Relaxed structures: ZnTe/MgSe on Zn0.86Cd0.14Te(001)

Each layer is strained to the substrate's lattice, and an alloy is one quasirandom cell.

Bulk ZnTe, strained in its (001) plane (ZnTe), relaxed in r2SCAN+rVV10:
{"group": "I-4m2", "cell": {"a": 4.347, "c": 6.017}, "sites": [["Te", "2d", 0, 0.5, 0.75], ["Zn", "2a", 0, 0, 0]]}

A superlattice of the two layers (6 Mg, 6 Se, 6 Te and 6 Zn atoms), relaxed in r2SCAN:
24
Lattice="4.3473 0 0 0 4.3473 0 0 0 34.9454" pbc="T T T"
Zn 0 0 0.736
Te 2.174 0 2.236
Zn 2.174 2.174 3.743
Te 0 2.174 5.249
Zn 0 0 6.757
Te 2.174 0 8.263
Zn 2.174 2.174 9.77
Te 0 2.174 11.278
Zn 0 0 12.787
Te 2.174 0 14.293
Zn 2.174 2.174 15.803
Te 0 2.174 17.309
Mg 0 0 19.003
Se 2.174 0 20.406
Mg 2.174 2.174 21.807
Se 0 2.174 23.201
Mg 0 0 24.6
Se 2.174 0 25.997
Mg 2.174 2.174 27.397
Se 0 2.174 28.794
Mg 0 0 30.195
Se 2.174 0 31.593
Mg 2.173 2.174 32.992
Se 0 2.174 34.389
